Relaxed surfaces of NaCr3O8 (C2/m)

Miller indices refer to the conventional cell with roughly a = 8.7 Å, b = 5.5 Å, c = 7.0 Å, beta = 90.1°. A slab's termination, or an adsorbate's site, needn't be the most stable one. Unless it was free, the lattice is the bulk crystal's, which may come from another functional.

A (10-1) slab (18 Cr, 6 Na and 48 O atoms), relaxed in r2SCAN:
72
Lattice="10.916 0 0 0.0021 10.8959 0 0 0 22.4369" pbc="T T F"
O 2.738 6.935 7.228
O 8.196 6.941 7.225
O 2.731 1.157 7.453
O 8.189 1.157 7.454
O 1.37 9.762 7.707
O 4.108 9.767 7.699
O 6.828 9.762 7.707
O 9.566 9.768 7.699
Cr 2.738 10.613 8.144
Cr 8.196 10.613 8.144
Na 2.707 3.196 8.57
Na 8.165 3.194 8.57
Cr 0.005 8.818 8.67
Cr 5.463 8.818 8.67
Cr 2.734 6.871 8.799
Cr 8.192 6.873 8.796
O 2.741 5.338 9.285
O 8.199 5.338 9.276
O 1.319 7.619 9.401
O 4.138 7.634 9.408
O 6.777 7.619 9.399
O 9.596 7.633 9.406
O 2.74 10.791 9.781
O 8.198 10.791 9.782
O 0.011 4.47 9.983
O 5.47 4.47 9.983
O 0.011 9.996 10.085
O 5.468 9.996 10.085
O 1.363 2.208 10.262
O 4.069 2.237 10.257
O 6.821 2.208 10.262
O 9.527 2.237 10.257
Cr 5.453 3.067 10.715
Cr 10.911 3.067 10.715
Cr 2.729 1.178 11.218
Cr 8.187 1.178 11.218
Na 0.001 6.626 11.218
Na 5.46 6.626 11.219
Cr 0.008 10.184 11.722
Cr 5.465 10.184 11.721
O 1.39 0.119 12.18
O 4.095 0.147 12.175
O 6.847 0.119 12.179
O 9.553 0.147 12.175
O 5.449 3.255 12.352
O 10.908 3.255 12.352
O 5.449 8.781 12.453
O 10.907 8.781 12.453
O 2.72 2.46 12.655
O 8.178 2.46 12.655
O 1.322 5.617 13.029
O 4.141 5.632 13.036
O 6.78 5.618 13.031
O 9.599 5.632 13.037
O 2.72 7.913 13.152
O 8.178 7.913 13.161
Cr 2.726 6.38 13.637
Cr 8.184 6.378 13.641
Cr 5.455 4.433 13.767
Cr 10.914 4.433 13.767
Na 2.753 10.055 13.867
Na 8.212 10.057 13.867
Cr 2.722 2.638 14.293
Cr 8.18 2.638 14.293
O 1.353 3.484 14.738
O 4.09 3.489 14.73
O 6.81 3.483 14.738
O 9.548 3.489 14.73
O 2.728 1.199 14.984
O 8.186 1.198 14.983
O 2.722 6.316 15.209
O 8.18 6.31 15.212

A (10-1) slab with OH added as an adsorbate (18 Cr, 1 H, 6 Na and 49 O atoms, net moment 1 μB), relaxed in r2SCAN with the first 38 atoms held:
74
Lattice="0.0021 10.8959 0 -10.916 0 0 0 0 22.4369" pbc="T T F"
O -8.178 6.935 5.978
O -2.72 6.941 5.975
O -8.185 1.157 6.203
O -2.727 1.157 6.204
O -6.808 9.767 6.449
O -1.35 9.768 6.449
O -9.546 9.762 6.457
O -4.088 9.762 6.457
Cr -8.178 10.613 6.894
Cr -2.72 10.613 6.894
Na -8.209 3.196 7.32
Na -2.751 3.194 7.32
Cr -10.911 8.818 7.42
Cr -5.453 8.818 7.42
Cr -8.182 6.871 7.549
Cr -2.724 6.873 7.546
O -8.175 5.338 8.035
O -2.717 5.338 8.026
O -4.139 7.619 8.149
O -9.597 7.619 8.151
O -6.778 7.634 8.158
O -1.32 7.633 8.156
O -8.176 10.791 8.531
O -2.718 10.791 8.532
O -10.905 4.47 8.733
O -5.446 4.47 8.733
O -10.905 9.996 8.835
O -5.448 9.996 8.835
O -9.553 2.208 9.012
O -6.847 2.237 9.007
O -4.095 2.208 9.012
O -1.389 2.237 9.007
Cr -5.463 3.067 9.465
Cr -0.005 3.067 9.465
Cr -8.187 1.178 9.968
Cr -2.729 1.178 9.968
Na -5.456 6.626 9.969
Na 0.001 6.626 9.968
Cr -5.448 10.185 10.472
Cr 0.003 10.177 10.474
O -2.704 7.573 10.811
O -9.527 0.105 10.927
O -6.821 0.143 10.922
O -4.064 0.113 10.923
O -1.368 0.134 10.922
O -10.907 3.259 11.105
O -5.449 3.294 11.076
O -8.21 7.738 11.078
O -5.453 8.789 11.236
O -0.025 8.779 11.233
O -8.221 2.479 11.361
O -2.72 2.482 11.376
O -4.178 5.551 11.748
O -6.842 5.538 11.756
O -1.365 5.549 11.915
O -9.634 5.647 11.929
Cr -2.766 6.491 11.987
Cr -8.182 6.504 12.102
Na -2.741 9.648 12.407
Na -8.143 9.748 12.446
Cr -0.005 4.357 12.582
Cr -5.46 4.545 12.723
Cr -8.174 2.562 12.997
Cr -2.734 2.578 13.019
O -6.743 3.334 13.407
O -2.85 7.298 13.357
O -1.316 3.345 13.511
O -9.509 3.433 13.507
O -4.062 3.468 13.491
O -8.192 1.087 13.595
O -2.8 1.106 13.617
O -8.002 7.085 13.584
O -5.526 5.624 14.087
H -6.322 6.198 14.078

A (10-1) slab with OH added as an adsorbate (18 Cr, 1 H, 6 Na and 49 O atoms, net moment 1 μB), relaxed in r2SCAN with the first 38 atoms held:
74
Lattice="0.0021 10.8959 0 -10.916 0 0 0 0 22.4369" pbc="T T F"
O -8.178 6.935 5.978
O -2.72 6.941 5.975
O -8.185 1.157 6.203
O -2.727 1.157 6.204
O -6.808 9.767 6.449
O -1.35 9.768 6.449
O -9.546 9.762 6.457
O -4.088 9.762 6.457
Cr -8.178 10.613 6.894
Cr -2.72 10.613 6.894
Na -8.209 3.196 7.32
Na -2.751 3.194 7.32
Cr -10.911 8.818 7.42
Cr -5.453 8.818 7.42
Cr -8.182 6.871 7.549
Cr -2.724 6.873 7.546
O -8.175 5.338 8.035
O -2.717 5.338 8.026
O -4.139 7.619 8.149
O -9.597 7.619 8.151
O -6.778 7.634 8.158
O -1.32 7.633 8.156
O -8.176 10.791 8.531
O -2.718 10.791 8.532
O -10.905 4.47 8.733
O -5.446 4.47 8.733
O -10.905 9.996 8.835
O -5.448 9.996 8.835
O -9.553 2.208 9.012
O -6.847 2.237 9.007
O -4.095 2.208 9.012
O -1.389 2.237 9.007
Cr -5.463 3.067 9.465
Cr -0.005 3.067 9.465
Cr -8.187 1.178 9.968
Cr -2.729 1.178 9.968
Na -5.456 6.626 9.969
Na 0.001 6.626 9.968
Cr -10.906 10.182 10.47
Cr -5.457 10.178 10.473
O -8.144 7.533 10.799
O -9.521 0.108 10.923
O -6.829 0.134 10.92
O -4.078 0.115 10.933
O -1.365 0.136 10.927
O -5.456 3.231 11.109
O -0.011 3.295 11.062
O -10.894 8.778 11.218
O -5.496 8.777 11.224
O -8.195 2.472 11.392
O -2.731 2.458 11.403
O -4.176 5.58 11.733
O -2.777 7.878 11.673
O -9.594 5.521 11.792
O -1.357 5.599 11.822
O -6.803 5.554 11.992
Cr -8.211 6.488 12.01
Cr -2.796 6.404 12.311
Na -8.187 9.567 12.305
Cr -5.419 4.369 12.547
Na -2.713 9.977 12.554
Cr -0.052 4.693 12.817
Cr -8.071 2.447 13.04
Cr -2.689 2.596 13.033
O -8.312 7.338 13.355
O -6.708 3.266 13.509
O -1.279 3.382 13.478
O -4.025 3.488 13.504
O -8.134 0.957 13.574
O -9.566 3.335 13.58
O -2.72 1.145 13.695
O -2.869 6.497 13.877
O -10.882 5.604 14.091
H -10.041 2.891 14.296

A (10-1) slab (18 Cr, 6 Na and 48 O atoms), relaxed in r2SCAN with the first 38 atoms held:
72
Lattice="0.0021 10.8959 0 -10.916 0 0 0 0 22.4369" pbc="T T F"
O -8.178 6.935 5.978
O -2.72 6.941 5.975
O -8.185 1.157 6.203
O -2.727 1.157 6.204
O -6.808 9.767 6.449
O -1.35 9.768 6.449
O -9.546 9.762 6.457
O -4.088 9.762 6.457
Cr -8.178 10.613 6.894
Cr -2.72 10.613 6.894
Na -8.209 3.196 7.32
Na -2.751 3.194 7.32
Cr -10.911 8.818 7.42
Cr -5.453 8.818 7.42
Cr -8.182 6.871 7.549
Cr -2.724 6.873 7.546
O -8.175 5.338 8.035
O -2.717 5.338 8.026
O -4.139 7.619 8.149
O -9.597 7.619 8.151
O -6.778 7.634 8.158
O -1.32 7.633 8.156
O -8.176 10.791 8.531
O -2.718 10.791 8.532
O -10.905 4.47 8.733
O -5.446 4.47 8.733
O -10.905 9.996 8.835
O -5.448 9.996 8.835
O -9.553 2.208 9.012
O -6.847 2.237 9.007
O -4.095 2.208 9.012
O -1.389 2.237 9.007
Cr -5.463 3.067 9.465
Cr -0.005 3.067 9.465
Cr -8.187 1.178 9.968
Cr -2.729 1.178 9.968
Na -5.456 6.626 9.969
Na 0.001 6.626 9.968
Cr -10.909 10.182 10.474
Cr -5.451 10.182 10.474
O -2.735 7.614 10.833
O -9.523 0.11 10.926
O -6.824 0.141 10.921
O -4.066 0.112 10.925
O -1.366 0.14 10.921
O -8.191 7.625 10.85
O -5.465 3.265 11.103
O -0.006 3.264 11.103
O -5.468 8.787 11.235
O -0.01 8.786 11.233
O -8.194 2.481 11.379
O -2.735 2.48 11.379
O -9.588 5.61 11.906
O -6.785 5.615 11.902
O -4.131 5.613 11.912
O -1.326 5.619 11.91
Cr -8.188 6.556 12.044
Cr -2.731 6.561 12.039
Na -8.166 9.684 12.45
Na -2.713 9.694 12.452
Cr -5.461 4.383 12.568
Cr -0.003 4.383 12.568
Cr -8.193 2.579 13.023
Cr -2.734 2.578 13.023
O -8.185 7.386 13.41
O -2.73 7.407 13.395
O -9.568 3.407 13.506
O -6.819 3.412 13.501
O -4.109 3.406 13.505
O -1.36 3.411 13.501
O -8.188 1.107 13.624
O -2.73 1.105 13.624

A (10-1) slab (18 Cr, 6 Na and 48 O atoms), relaxed in HSE06+D4 with the first 38 atoms held:
72
Lattice="0.0021 10.8959 0 -10.916 0 0 0 0 22.4369" pbc="T T F"
O -8.178 6.935 5.978
O -2.72 6.941 5.975
O -8.185 1.157 6.203
O -2.727 1.157 6.204
O -6.808 9.767 6.449
O -1.35 9.768 6.449
O -9.546 9.762 6.457
O -4.088 9.762 6.457
Cr -8.178 10.613 6.894
Cr -2.72 10.613 6.894
Na -8.209 3.196 7.32
Na -2.751 3.194 7.32
Cr -10.911 8.818 7.42
Cr -5.453 8.818 7.42
Cr -8.182 6.871 7.549
Cr -2.724 6.873 7.546
O -8.175 5.338 8.035
O -2.717 5.338 8.026
O -4.139 7.619 8.149
O -9.597 7.619 8.151
O -6.778 7.634 8.158
O -1.32 7.633 8.156
O -8.176 10.791 8.531
O -2.718 10.791 8.532
O -10.905 4.47 8.733
O -5.446 4.47 8.733
O -10.905 9.996 8.835
O -5.448 9.996 8.835
O -9.553 2.208 9.012
O -6.847 2.237 9.007
O -4.095 2.208 9.012
O -1.389 2.237 9.007
Cr -5.463 3.067 9.465
Cr -0.005 3.067 9.465
Cr -8.187 1.178 9.968
Cr -2.729 1.178 9.968
Na -5.456 6.626 9.969
Na 0.001 6.626 9.968
Cr -10.908 10.188 10.45
Cr -5.451 10.188 10.45
O -9.542 0.107 10.916
O -6.807 0.132 10.91
O -4.084 0.107 10.916
O -1.349 0.132 10.91
O -5.463 3.251 11.072
O -0.004 3.251 11.072
O -5.464 8.803 11.172
O -0.006 8.803 11.172
O -8.194 2.461 11.417
O -2.736 2.462 11.417
O -9.589 5.615 11.751
O -6.789 5.618 11.753
O -4.131 5.614 11.75
O -1.331 5.618 11.753
O -8.192 7.876 11.761
O -2.734 7.876 11.76
Cr -8.191 6.385 12.31
Cr -2.733 6.385 12.31
Cr -5.462 4.447 12.51
Cr -0.003 4.447 12.51
Na -8.17 9.972 12.57
Na -2.712 9.972 12.57
Cr -8.192 2.64 13.035
Cr -2.734 2.641 13.035
O -9.548 3.479 13.469
O -6.833 3.478 13.464
O -4.09 3.479 13.469
O -1.375 3.478 13.464
O -8.189 1.21 13.703
O -2.731 1.21 13.703
O -8.192 6.405 13.867
O -2.734 6.405 13.866
